Relaxed structures from a DFT study of these cases:
- the sublimation Cu3(C5H7N2)3(s) → Cu3(C5H7N2)3(g) (C5H7N2 has SMILES Cc1cc(C)[n-]n1); molecular crystal, 2 formula units per primitive cell
- the sublimation 1/3 Cu3(C5H7N2)3(s) → CuC5H7N2(g) (C5H7N2 has SMILES Cc1cc(C)[n-]n1); molecular crystal, 2 formula units per primitive cell
- solid Cu3(C5H7N2)3 (C5H7N2 has SMILES Cc1cc(C)[n-]n1); molecular crystal, 2 formula units per primitive cell
- gaseous Cu3(C5H7N2)3 (C5H7N2 has SMILES Cc1cc(C)[n-]n1); 2 formula units per primitive cell
- gaseous CuC5H7N2, the monomer of Cu3(C5H7N2)3 (C5H7N2 has SMILES Cc1cc(C)[n-]n1); 2 formula units per primitive cell

They can include metastable forms, forms that only their symmetry keeps from distorting, and reference structures, such as a clean host or a free molecule. Many lattices were held, and may come from another functional.

The crystal (Cu3(C5H7N2)3), relaxed in rev-vdW-DF2 with the lattice free:
{"group": "P-1", "cell": {"a": 8.269, "b": 10.166, "c": 11.317, "alpha": 69.57, "beta": 75.27, "gamma": 81.72}, "sites": [["C", "2i", 0.0194, 0.8395, 0.424], ["C", "2i", 0.051, 0.9138, 0.7384], ["C", "2i", 0.0808, 0.0259, 0.6216], ["C", "2i", 0.085, 0.3149, 0.8608], ["C", "2i", 0.1643, 0.4736, 0.6175], ["C", "2i", 0.1756, 0.3509, 0.7226], ["C", "2i", 0.1862, 0.8149, 0.7284], ["C", "2i", 0.225, 0.6758, 0.8223], ["C", "2i", 0.2393, 0.3868, 0.1444], ["C", "2i", 0.2778, 0.4494, 0.5108], ["C", "2i", 0.2842, 0.8918, 0.0768], ["C", "2i", 0.3221, 0.5424, 0.3737], ["C", "2i", 0.3724, 0.2827, 0.1093], ["C", "2i", 0.4196, 0.8373, 0.987], ["C", "2i", 0.4735, 0.2846, 0.9886], ["Cu", "2i", 0.3311, 0.0879, 0.3771], ["Cu", "2i", 0.3719, 0.0812, 0.7657], ["Cu", "2i", 0.4806, 0.7811, 0.5332], ["H", "2i", 0.0076, 0.8077, 0.5294], ["H", "2i", 0.0227, 0.2462, 0.5976], ["H", "2i", 0.0515, 0.6665, 0.1299], ["H", "2i", 0.0561, 0.0953, 0.1807], ["H", "2i", 0.0837, 0.5679, 0.618], ["H", "2i", 0.1123, 0.2035, 0.9137], ["H", "2i", 0.1195, 0.6466, 0.9062], ["H", "2i", 0.1238, 0.3788, 0.9089], ["H", "2i", 0.1287, 0.3916, 0.1051], ["H", "2i", 0.1531, 0.8519, 0.3778], ["H", "2i", 0.1645, 0.9113, 0.0453], ["H", "2i", 0.1975, 0.3578, 0.2503], ["H", "2i", 0.2096, 0.5789, 0.3328], ["H", "2i", 0.2501, 0.5929, 0.7767], ["H", "2i", 0.2648, 0.8159, 0.1753], ["H", "2i", 0.2859, 0.4933, 0.1062], ["H", "2i", 0.3161, 0.9915, 0.0809], ["H", "2i", 0.3362, 0.678, 0.8583], ["H", "2i", 0.3832, 0.6358, 0.3655], ["H", "2i", 0.4098, 0.4848, 0.3149], ["H", "2i", 0.4699, 0.3643, 0.8953], ["N", "2i", 0.2261, 0.9951, 0.5461], ["N", "2i", 0.2899, 0.2583, 0.6805], ["N", "2i", 0.2907, 0.8651, 0.6117], ["N", "2i", 0.3523, 0.3187, 0.5502], ["N", "2i", 0.4163, 0.165, 0.2007], ["N", "2i", 0.4557, 0.9085, 0.8586]]}

A free molecule (15 C, 3 Cu, 21 H and 6 N atoms), relaxed in rev-vdW-DF2:
45
pbc="F F F"
H -1.941 -2.939 -4.528
H -2.427 4.996 1.434
H 4.364 -2.063 3.098
H -2.97 0.749 -3.563
H -4.117 -0.533 -3.113
H -3.395 -0.523 -4.738
H -4.195 4.048 -0.55
H -3.886 2.397 -1.148
H -3.012 3.777 -1.849
H 0.675 -4.24 -1.859
H 1.315 -3.699 -3.427
H -0.105 -4.768 -3.374
H 0.959 3.576 2.883
H -0.478 3.379 3.911
H -0.162 4.942 3.124
H 3.221 -3.411 -0.423
H 2.637 -4.332 0.98
H 4.34 -3.827 0.901
H 2.038 0.954 4.124
H 3.624 1.387 3.448
H 3.507 0.112 4.682
Cu -1.413 0.65 -0.98
Cu 0.796 -1.583 -0.477
Cu 0.622 0.942 1.451
C -1.573 -2.381 -3.672
C -1.971 4.048 1.165
C 3.542 -1.669 2.509
C -2.055 -1.159 -3.191
C -2.345 3.199 0.118
C -0.518 -2.738 -2.825
C -0.887 3.426 1.794
C 2.979 -2.238 1.361
C 2.828 -0.488 2.741
N -1.325 -0.802 -2.111
N -1.528 2.122 0.122
N -0.377 -1.777 -1.884
N -0.627 2.263 1.155
N 1.979 -1.437 0.928
N 1.884 -0.358 1.781
C -3.192 -0.323 -3.677
C -3.415 3.363 -0.909
C 0.388 -3.923 -2.873
C -0.101 3.853 2.989
C 3.312 -3.517 0.669
C 3.008 0.544 3.804

A free molecule (15 C, 3 Cu, 21 H and 6 N atoms), relaxed in rev-vdW-DF2:
45
pbc="F F F"
H -1.92 -2.937 -4.539
H -2.47 4.969 1.455
H 4.39 -2.032 3.083
H -2.92 0.767 -3.588
H -4.087 -0.508 -3.172
H -3.33 -0.494 -4.78
H -4.235 3.995 -0.534
H -3.867 2.375 -1.18
H -3.034 3.804 -1.83
H 0.629 -4.272 -1.828
H 1.318 -3.728 -3.375
H -0.116 -4.779 -3.367
H 0.919 3.555 2.916
H -0.529 3.363 3.929
H -0.199 4.925 3.146
H 3.19 -3.411 -0.421
H 2.689 -4.332 1.014
H 4.373 -3.784 0.859
H 2.049 0.986 4.101
H 3.643 1.401 3.434
H 3.508 0.137 4.676
Cu -1.407 0.651 -0.988
Cu 0.792 -1.592 -0.466
Cu 0.615 0.941 1.455
C -1.556 -2.381 -3.679
C -2.003 4.028 1.18
C 3.559 -1.647 2.5
C -2.03 -1.151 -3.209
C -2.364 3.185 0.123
C -0.519 -2.747 -2.816
C -0.916 3.411 1.808
C 2.991 -2.225 1.359
C 2.837 -0.472 2.734
N -1.311 -0.8 -2.119
N -1.535 2.116 0.121
N -0.379 -1.785 -1.875
N -0.64 2.257 1.16
N 1.98 -1.435 0.932
N 1.884 -0.354 1.782
C -3.149 -0.302 -3.714
C -3.43 3.348 -0.908
C 0.374 -3.943 -2.848
C -0.141 3.836 3.011
C 3.329 -3.503 0.667
C 3.018 0.566 3.791

A free molecule (5 C, 1 Cu, 7 H and 2 N atoms), relaxed in rev-vdW-DF2:
15
pbc="F F F"
H 0.36 -0.492 1.8
H -2.327 2.306 0.609
H -1.095 2.34 1.897
H -2.336 1.07 1.897
H 2.288 -1.511 -1.519
H 1.199 -2.713 -0.787
H 2.358 -1.829 0.229
Cu 0.33 -0.091 -3.187
N -0.828 0.941 -0.944
C 0.119 -0.17 0.79
C -0.811 0.82 0.393
C 0.674 -0.656 -0.388
N 0.081 0.038 -1.405
C -1.688 1.678 1.245
C 1.677 -1.732 -0.628

A free molecule (5 C, 1 Cu, 7 H and 2 N atoms), relaxed in rev-vdW-DF2:
15
pbc="F F F"
H -1.323 1.333 -0.277
H 2.336 1.229 -2.034
H 1.407 2.564 -1.301
H 0.712 1.641 -2.648
H -1.259 -1.313 2.543
H -2.105 -1.973 1.123
H -2.441 -0.315 1.667
Cu 1.255 -2.675 1.248
N 1.449 -0.486 -0.365
C -0.53 0.599 -0.153
C 0.743 0.581 -0.77
C -0.568 -0.527 0.659
N 0.638 -1.151 0.507
C 1.33 1.556 -1.74
C -1.645 -1.062 1.541
